Relaxed structures from a DFT study of a free-standing 0.44 nm thick (101) film of Al3Ti (I4/mmm); D022 structure, 5 atomic layers, both faces Al-terminated and cut 0.87 Å above the next Al layer

They can include metastable forms, forms that only their symmetry keeps from distorting, and reference structures, such as a clean host or a free molecule. Many lattices were held, and may come from another functional.

A film (4 Al and 1 Ti atoms), relaxed in PBEsol:
5
Lattice="3.8223 0 0 1.9111 4.6853 0 0 0 18.5" pbc="T T F"
Al 1.911 1.027 7.642
Al 3.822 2.794 8.307
Ti 0 0 9.25
Al 1.911 1.892 10.193
Al 3.822 3.658 10.858

A film (4 Al and 1 Ti atoms, net moment 0.4 μB), relaxed in r2SCAN:
5
Lattice="3.8223 0 0 1.9111 4.6853 0 0 0 18.5" pbc="T T F"
Al 1.911 1.074 7.65
Al 3.822 2.804 8.302
Ti 0 0 9.25
Al 1.911 1.881 10.198
Al 3.822 3.611 10.85
